Relaxed crystal structures

CuAl3As2Se2 (P-4m2), relaxed in r2SCANh:
{"group": "P-4m2", "cell": {"a": 3.969, "c": 11.263}, "sites": [["Cu", "1a", 0, 0, 0], ["Al", "1d", 0, 0, 0.5], ["Al", "2f", 0.5, 0.5, 0.2474], ["As", "2g", 0, 0.5, 0.3731], ["Se", "2g", 0, 0.5, 0.8768]]}

Cu8TlAl27As18Se18 (P-4m2), relaxed in r2SCANh:
{"group": "P-4m2", "cell": {"a": 11.941, "c": 11.423}, "sites": [["Cu", "4h", 0.3323, 0.3323, 0], ["Cu", "4j", 0.3384, 0, 0.0068], ["Tl", "1a", 0, 0, 0], ["Al", "1d", 0, 0, 0.5], ["Al", "2f", 0.5, 0.5, 0.2421], ["Al", "4i", 0.3379, 0.3379, 0.5], ["Al", "4j", 0.335, 0, 0.4995], ["Al", "4k", 0.1665, 0.5, 0.2477], ["Al", "4k", 0.1673, 0.5, 0.7521], ["Al", "8l", 0.1701, 0.1712, 0.2577], ["As", "2g", 0, 0.5, 0.6287], ["As", "4j", 0.1673, 0, 0.3753], ["As", "4k", 0.3362, 0.5, 0.6309], ["As", "8l", 0.1699, 0.338, 0.3792], ["Se", "2g", 0, 0.5, 0.1236], ["Se", "4j", 0.1988, 0, 0.8495], ["Se", "4k", 0.3315, 0.5, 0.1215], ["Se", "8l", 0.1675, 0.3317, 0.8735]]}

Cu9Al27As17NSe18 (Pmm2), relaxed in r2SCANh:
{"group": "Pmm2", "cell": {"a": 11.811, "b": 11.818, "c": 11.195}, "sites": [["Cu", "1a", 0, 0, 0], ["Cu", "2e", 0.3316, 0, 0.0038], ["Cu", "2g", 0, 0.3339, 0.9963], ["Cu", "4i", 0.3273, 0.3361, 0.9906], ["Al", "1a", 0, 0, 0.4979], ["Al", "1d", 0.5, 0.5, 0.2426], ["Al", "1d", 0.5, 0.5, 0.7514], ["Al", "2e", 0.3346, 0, 0.4973], ["Al", "2f", 0.1387, 0.5, 0.7253], ["Al", "2f", 0.1665, 0.5, 0.2474], ["Al", "2g", 0, 0.3609, 0.52], ["Al", "2h", 0.5, 0.1655, 0.7522], ["Al", "2h", 0.5, 0.1684, 0.242], ["Al", "4i", 0.1632, 0.1704, 0.2506], ["Al", "4i", 0.1653, 0.1666, 0.7499], ["Al", "4i", 0.3338, 0.3345, 0.4981], ["As", "1c", 0.5, 0, 0.3667], ["As", "2e", 0.1668, 0, 0.3714], ["As", "2f", 0.3272, 0.5, 0.6262], ["As", "2g", 0, 0.1731, 0.6227], ["As", "2h", 0.5, 0.3338, 0.3698], ["As", "4i", 0.1611, 0.338, 0.3803], ["As", "4i", 0.3338, 0.1665, 0.6251], ["N", "1b", 0, 0.5, 0.6236], ["Se", "1b", 0, 0.5, 0.1216], ["Se", "1c", 0.5, 0, 0.88], ["Se", "2e", 0.1664, 0, 0.8756], ["Se", "2f", 0.3312, 0.5, 0.1198], ["Se", "2g", 0, 0.1685, 0.1213], ["Se", "2h", 0.5, 0.3332, 0.8758], ["Se", "4i", 0.1607, 0.3403, 0.8633], ["Se", "4i", 0.3289, 0.1715, 0.1214]]}

Cu8TlAl27As18Se18 (P-4m2), relaxed in HSEsol:
{"group": "P-4m2", "cell": {"a": 11.891, "c": 11.362}, "sites": [["Cu", "4h", 0.3322, 0.3322, 0], ["Cu", "4j", 0.3379, 0, 0.0071], ["Tl", "1a", 0, 0, 0], ["Al", "1d", 0, 0, 0.5], ["Al", "2f", 0.5, 0.5, 0.241], ["Al", "4i", 0.3381, 0.3381, 0.5], ["Al", "4j", 0.3351, 0, 0.4997], ["Al", "4k", 0.1664, 0.5, 0.2467], ["Al", "4k", 0.1673, 0.5, 0.7526], ["Al", "8l", 0.1703, 0.1712, 0.2574], ["As", "2g", 0, 0.5, 0.6288], ["As", "4j", 0.1673, 0, 0.3751], ["As", "4k", 0.3364, 0.5, 0.6314], ["As", "8l", 0.1699, 0.3382, 0.3789], ["Se", "2g", 0, 0.5, 0.1223], ["Se", "4j", 0.1989, 0, 0.8502], ["Se", "4k", 0.3314, 0.5, 0.1204], ["Se", "8l", 0.1676, 0.3318, 0.8742]]}

Cu9Al27As17NSe18 (Pmm2), relaxed in HSEsol:
{"group": "Pmm2", "cell": {"a": 11.763, "b": 11.769, "c": 11.137}, "sites": [["Cu", "1a", 0, 0, 0], ["Cu", "2e", 0.3314, 0, 0.004], ["Cu", "2g", 0, 0.334, 0.9961], ["Cu", "4i", 0.3272, 0.3363, 0.9902], ["Al", "1a", 0, 0, 0.4977], ["Al", "1d", 0.5, 0.5, 0.2416], ["Al", "1d", 0.5, 0.5, 0.7518], ["Al", "2e", 0.3347, 0, 0.4971], ["Al", "2f", 0.1385, 0.5, 0.7255], ["Al", "2f", 0.1665, 0.5, 0.2468], ["Al", "2g", 0, 0.3614, 0.5205], ["Al", "2h", 0.5, 0.1653, 0.7528], ["Al", "2h", 0.5, 0.1685, 0.2409], ["Al", "4i", 0.1631, 0.1706, 0.25], ["Al", "4i", 0.1652, 0.1665, 0.7503], ["Al", "4i", 0.3339, 0.3345, 0.4979], ["As", "1c", 0.5, 0, 0.3659], ["As", "2e", 0.1668, 0, 0.3709], ["As", "2f", 0.3271, 0.5, 0.6265], ["As", "2g", 0, 0.1732, 0.6226], ["As", "2h", 0.5, 0.3338, 0.3692], ["As", "4i", 0.1608, 0.3381, 0.3803], ["As", "4i", 0.3338, 0.1665, 0.6252], ["N", "1b", 0, 0.5, 0.624], ["Se", "1b", 0, 0.5, 0.1207], ["Se", "1c", 0.5, 0, 0.8812], ["Se", "2e", 0.1664, 0, 0.8764], ["Se", "2f", 0.331, 0.5, 0.1187], ["Se", "2g", 0, 0.1686, 0.1204], ["Se", "2h", 0.5, 0.3332, 0.8765], ["Se", "4i", 0.1606, 0.3405, 0.8636], ["Se", "4i", 0.3286, 0.1718, 0.1204]]}

Cu9Al27BiAs17Se18 (Pmm2), relaxed in r2SCANh:
{"group": "Pmm2", "cell": {"a": 11.947, "b": 11.949, "c": 11.289}, "sites": [["Cu", "1a", 0, 0, 0], ["Cu", "2e", 0.3329, 0, 0.0014], ["Cu", "2g", 0, 0.334, 0.9981], ["Cu", "4i", 0.3322, 0.3363, 0.0042], ["Al", "1a", 0, 0, 0.5012], ["Al", "1d", 0.5, 0.5, 0.2497], ["Al", "1d", 0.5, 0.5, 0.7522], ["Al", "2e", 0.3218, 0, 0.491], ["Al", "2f", 0.1659, 0.5, 0.2499], ["Al", "2f", 0.1671, 0.5, 0.7524], ["Al", "2g", 0, 0.3328, 0.5011], ["Al", "2h", 0.5, 0.1666, 0.2476], ["Al", "2h", 0.5, 0.1788, 0.7647], ["Al", "4i", 0.165, 0.1683, 0.2461], ["Al", "4i", 0.1669, 0.1671, 0.7535], ["Al", "4i", 0.3329, 0.333, 0.5008], ["Bi", "1c", 0.5, 0, 0.6289], ["As", "1b", 0, 0.5, 0.3759], ["As", "2e", 0.1645, 0, 0.6283], ["As", "2f", 0.3331, 0.5, 0.3746], ["As", "2g", 0, 0.1666, 0.3738], ["As", "2h", 0.5, 0.3353, 0.6273], ["As", "4i", 0.1668, 0.3331, 0.6276], ["As", "4i", 0.3313, 0.1689, 0.37], ["Se", "1b", 0, 0.5, 0.8751], ["Se", "1c", 0.5, 0, 0.1239], ["Se", "2e", 0.1659, 0, 0.1242], ["Se", "2f", 0.3336, 0.5, 0.8767], ["Se", "2g", 0, 0.1667, 0.8769], ["Se", "2h", 0.5, 0.3342, 0.1249], ["Se", "4i", 0.1644, 0.3354, 0.124], ["Se", "4i", 0.3303, 0.1694, 0.8825]]}

Cu8TlAl27As18Se18 (Pm), no spin, relaxed in r2SCANh:
{"group": "Pm", "cell": {"a": 11.909, "b": 11.952, "c": 11.399, "beta": 90.83}, "sites": [["Tl", "1a", 0.0716, 0, 0.0344], ["Cu", "2c", 0.3338, 0.3324, 0.0016], ["Cu", "2c", 0.6684, 0.3316, 0.0009], ["Cu", "1a", 0.3465, 0, 0.0011], ["Cu", "1a", 0.6819, 0, -0.0002], ["Cu", "2c", 0.0023, 0.3412, 0.9915], ["Al", "1a", -0.0005, 0, 0.4997], ["Al", "1b", 0.5027, 0.5, 0.2443], ["Al", "1b", 0.5, 0.5, 0.7582], ["Al", "2c", 0.3396, 0.3382, 0.4976], ["Al", "2c", 0.6648, 0.3354, 0.5049], ["Al", "1a", 0.3339, 0, 0.4976], ["Al", "1a", 0.6654, 0, 0.502], ["Al", "2c", -0.0003, 0.3353, 0.5004], ["Al", "1b", 0.167, 0.5, 0.248], ["Al", "1b", 0.8328, 0.5, 0.2485], ["Al", "2c", 0.503, 0.1663, 0.7528], ["Al", "1b", 0.1685, 0.5, 0.7515], ["Al", "1b", 0.8336, 0.5, 0.7526], ["Al", "2c", 0.4976, 0.1667, 0.2474], ["Al", "2c", 0.1632, 0.1722, 0.2547], ["Al", "2c", 0.8238, 0.1712, 0.2581], ["Al", "2c", 0.174, 0.1733, 0.7366], ["Al", "2c", 0.837, 0.1652, 0.753], ["As", "1b", -0.0005, 0.5, 0.6285], ["As", "1a", 0.4992, 0, 0.372], ["As", "1a", 0.1638, 0, 0.3722], ["As", "1a", 0.8302, 0, 0.3756], ["As", "2c", -0.0001, 0.1677, 0.6238], ["As", "1b", 0.3358, 0.5, 0.629], ["As", "1b", 0.6631, 0.5, 0.6321], ["As", "2c", 0.5023, 0.335, 0.3701], ["As", "2c", 0.1685, 0.3375, 0.3782], ["As", "2c", 0.8285, 0.338, 0.3799], ["As", "2c", 0.3411, 0.171, 0.6178], ["As", "2c", 0.6682, 0.1665, 0.6282], ["Se", "1b", -0.0004, 0.5, 0.1246], ["Se", "1a", 0.5122, 0, 0.8772], ["Se", "1a", 0.2122, 0, 0.8315], ["Se", "1a", 0.8476, 0, 0.8778], ["Se", "2c", -0.0114, 0.2002, 0.1464], ["Se", "1b", 0.3322, 0.5, 0.1233], ["Se", "1b", 0.6678, 0.5, 0.1208], ["Se", "2c", 0.4995, 0.3315, 0.8785], ["Se", "2c", 0.1686, 0.3318, 0.8725], ["Se", "2c", 0.8325, 0.3328, 0.875], ["Se", "2c", 0.3275, 0.1664, 0.1253], ["Se", "2c", 0.6637, 0.166, 0.125]]}

Cu9Al27As18TeSe17 (Pmm2), relaxed in r2SCANh:
{"group": "Pmm2", "cell": {"a": 11.918, "b": 11.933, "c": 11.302}, "sites": [["Cu", "1a", 0, 0, 0], ["Cu", "2e", 0.3224, 0, 0.0079], ["Cu", "2g", 0, 0.3327, 0.9979], ["Cu", "4i", 0.3332, 0.3336, 0.9981], ["Al", "1a", 0, 0, 0.4991], ["Al", "1d", 0.5, 0.5, 0.2454], ["Al", "1d", 0.5, 0.5, 0.7494], ["Al", "2e", 0.3334, 0, 0.4981], ["Al", "2f", 0.1658, 0.5, 0.2447], ["Al", "2f", 0.167, 0.5, 0.751], ["Al", "2g", 0, 0.3341, 0.4993], ["Al", "2h", 0.5, 0.167, 0.2468], ["Al", "2h", 0.5, 0.1747, 0.7453], ["Al", "4i", 0.1655, 0.1673, 0.2477], ["Al", "4i", 0.1668, 0.1669, 0.7504], ["Al", "4i", 0.3323, 0.3343, 0.4967], ["As", "1b", 0, 0.5, 0.6264], ["As", "1c", 0.5, 0, 0.3713], ["As", "2e", 0.1663, 0, 0.372], ["As", "2f", 0.333, 0.5, 0.6245], ["As", "2g", 0, 0.1669, 0.6251], ["As", "2h", 0.5, 0.3339, 0.3713], ["As", "4i", 0.1654, 0.3345, 0.3712], ["As", "4i", 0.3321, 0.1681, 0.6227], ["Te", "1c", 0.5, 0, 0.8831], ["Se", "1b", 0, 0.5, 0.12], ["Se", "2e", 0.1644, 0, 0.8739], ["Se", "2f", 0.3332, 0.5, 0.1217], ["Se", "2g", 0, 0.1668, 0.1223], ["Se", "2h", 0.5, 0.3361, 0.8745], ["Se", "4i", 0.1668, 0.3332, 0.8746], ["Se", "4i", 0.3318, 0.1689, 0.1245]]}

Cu9Al27SbAs17Se18 (Pmm2), relaxed in r2SCANh:
{"group": "Pmm2", "cell": {"a": 11.937, "b": 11.94, "c": 11.285}, "sites": [["Cu", "1a", 0, 0, 0], ["Cu", "2e", 0.333, 0, 0.0009], ["Cu", "2g", 0, 0.3339, 0.9985], ["Cu", "4i", 0.3324, 0.3357, 0.0031], ["Al", "1a", 0, 0, 0.5009], ["Al", "1d", 0.5, 0.5, 0.2491], ["Al", "1d", 0.5, 0.5, 0.7523], ["Al", "2e", 0.3244, 0, 0.493], ["Al", "2f", 0.166, 0.5, 0.2492], ["Al", "2f", 0.167, 0.5, 0.7524], ["Al", "2g", 0, 0.3329, 0.5008], ["Al", "2h", 0.5, 0.1666, 0.2475], ["Al", "2h", 0.5, 0.1759, 0.7618], ["Al", "4i", 0.1654, 0.1679, 0.2463], ["Al", "4i", 0.1668, 0.167, 0.7533], ["Al", "4i", 0.333, 0.3331, 0.5006], ["Sb", "1c", 0.5, 0, 0.6283], ["As", "1b", 0, 0.5, 0.3752], ["As", "2e", 0.1649, 0, 0.628], ["As", "2f", 0.3332, 0.5, 0.3742], ["As", "2g", 0, 0.1666, 0.3736], ["As", "2h", 0.5, 0.3349, 0.6272], ["As", "4i", 0.1667, 0.3331, 0.6274], ["As", "4i", 0.3318, 0.1684, 0.3706], ["Se", "1b", 0, 0.5, 0.8755], ["Se", "1c", 0.5, 0, 0.1237], ["Se", "2e", 0.1661, 0, 0.1239], ["Se", "2f", 0.3335, 0.5, 0.8767], ["Se", "2g", 0, 0.1667, 0.8768], ["Se", "2h", 0.5, 0.334, 0.1245], ["Se", "4i", 0.165, 0.3349, 0.1238], ["Se", "4i", 0.331, 0.1688, 0.8811]]}

Cu9Al27As17PSe18 (Pmm2), relaxed in r2SCANh:
{"group": "Pmm2", "cell": {"a": 11.893, "b": 11.894, "c": 11.254}, "sites": [["Cu", "1a", 0, 0, 0], ["Cu", "2e", 0.3331, 0, 0.0006], ["Cu", "2g", 0, 0.3335, 0.9995], ["Cu", "4i", 0.3324, 0.3337, 0.9987], ["Al", "1a", 0, 0, 0.4996], ["Al", "1d", 0.5, 0.5, 0.2467], ["Al", "1d", 0.5, 0.5, 0.7525], ["Al", "2e", 0.3335, 0, 0.4996], ["Al", "2f", 0.1628, 0.5, 0.7487], ["Al", "2f", 0.1667, 0.5, 0.2474], ["Al", "2g", 0, 0.3371, 0.5029], ["Al", "2h", 0.5, 0.1665, 0.7525], ["Al", "2h", 0.5, 0.1669, 0.2467], ["Al", "4i", 0.1662, 0.1672, 0.2479], ["Al", "4i", 0.1665, 0.1666, 0.7522], ["Al", "4i", 0.3334, 0.3335, 0.4997], ["As", "1c", 0.5, 0, 0.3722], ["As", "2e", 0.1667, 0, 0.3729], ["As", "2f", 0.3326, 0.5, 0.6268], ["As", "2g", 0, 0.1674, 0.6264], ["As", "2h", 0.5, 0.3334, 0.3726], ["As", "4i", 0.1659, 0.334, 0.3741], ["As", "4i", 0.3334, 0.1666, 0.6266], ["P", "1b", 0, 0.5, 0.6263], ["Se", "1b", 0, 0.5, 0.123], ["Se", "1c", 0.5, 0, 0.8773], ["Se", "2e", 0.1666, 0, 0.8766], ["Se", "2f", 0.333, 0.5, 0.1227], ["Se", "2g", 0, 0.1669, 0.1229], ["Se", "2h", 0.5, 0.3333, 0.8767], ["Se", "4i", 0.1658, 0.3343, 0.8749], ["Se", "4i", 0.3327, 0.1674, 0.123]]}

Cu9Al27As18Se17S (Pmm2), relaxed in r2SCANh:
{"group": "Pmm2", "cell": {"a": 11.888, "b": 11.898, "c": 11.24}, "sites": [["Cu", "1a", 0, 0, 0], ["Cu", "2e", 0.3338, 0, 0.001], ["Cu", "2g", 0, 0.3438, 0.9919], ["Cu", "4i", 0.3329, 0.3334, 0.0013], ["Al", "1a", 0, 0, 0.5005], ["Al", "1d", 0.5, 0.5, 0.2485], ["Al", "1d", 0.5, 0.5, 0.7543], ["Al", "2e", 0.3328, 0, 0.5003], ["Al", "2f", 0.1618, 0.5, 0.7567], ["Al", "2f", 0.1664, 0.5, 0.2475], ["Al", "2g", 0, 0.3333, 0.501], ["Al", "2h", 0.5, 0.1665, 0.7533], ["Al", "2h", 0.5, 0.1672, 0.249], ["Al", "4i", 0.1662, 0.1674, 0.2471], ["Al", "4i", 0.1664, 0.1666, 0.7538], ["Al", "4i", 0.3327, 0.334, 0.5018], ["As", "1b", 0, 0.5, 0.374], ["As", "1c", 0.5, 0, 0.6269], ["As", "2e", 0.1665, 0, 0.628], ["As", "2f", 0.3329, 0.5, 0.3739], ["As", "2g", 0, 0.1668, 0.3737], ["As", "2h", 0.5, 0.3336, 0.6281], ["As", "4i", 0.1658, 0.3341, 0.6293], ["As", "4i", 0.3325, 0.1675, 0.374], ["Se", "1c", 0.5, 0, 0.1251], ["Se", "2e", 0.1667, 0, 0.1237], ["Se", "2f", 0.3317, 0.5, 0.8779], ["Se", "2g", 0, 0.1684, 0.8787], ["Se", "2h", 0.5, 0.3334, 0.124], ["Se", "4i", 0.1647, 0.3342, 0.1221], ["Se", "4i", 0.3334, 0.1666, 0.8778], ["S", "1b", 0, 0.5, 0.8719]]}

Cu8AgAl27As18Se18 (P-4m2), relaxed in r2SCANh:
{"group": "P-4m2", "cell": {"a": 11.917, "c": 11.323}, "sites": [["Cu", "4h", 0.333, 0.333, 0], ["Cu", "4j", 0.3365, 0, 0.0032], ["Ag", "1a", 0, 0, 0], ["Al", "1d", 0, 0, 0.5], ["Al", "2f", 0.5, 0.5, 0.2457], ["Al", "4i", 0.3348, 0.3348, 0.5], ["Al", "4j", 0.3339, 0, 0.4996], ["Al", "4k", 0.1668, 0.5, 0.2478], ["Al", "4k", 0.167, 0.5, 0.7523], ["Al", "8l", 0.1678, 0.1683, 0.251], ["As", "2g", 0, 0.5, 0.6276], ["As", "4j", 0.1668, 0, 0.3737], ["As", "4k", 0.3343, 0.5, 0.6282], ["As", "8l", 0.1677, 0.3349, 0.3753], ["Se", "2g", 0, 0.5, 0.1242], ["Se", "4j", 0.1781, 0, 0.8678], ["Se", "4k", 0.3327, 0.5, 0.1228], ["Se", "8l", 0.1671, 0.3329, 0.8755]]}

LiCu8Al27As18Se18 (P-4m2), relaxed in r2SCANh:
{"group": "P-4m2", "cell": {"a": 11.906, "c": 11.294}, "sites": [["Li", "1a", 0, 0, 0], ["Cu", "4h", 0.3331, 0.3331, 0], ["Cu", "4j", 0.3334, 0, 0.0004], ["Al", "1d", 0, 0, 0.5], ["Al", "2f", 0.5, 0.5, 0.2466], ["Al", "4i", 0.334, 0.334, 0.5], ["Al", "4j", 0.3337, 0, 0.4999], ["Al", "4k", 0.1667, 0.5, 0.2473], ["Al", "4k", 0.1667, 0.5, 0.7526], ["Al", "8l", 0.167, 0.1674, 0.2491], ["As", "2g", 0, 0.5, 0.6272], ["As", "4j", 0.1669, 0, 0.3736], ["As", "4k", 0.3337, 0.5, 0.6275], ["As", "8l", 0.1671, 0.3341, 0.374], ["Se", "2g", 0, 0.5, 0.1231], ["Se", "4j", 0.1695, 0, 0.8728], ["Se", "4k", 0.3331, 0.5, 0.1229], ["Se", "8l", 0.1667, 0.333, 0.8763]]}
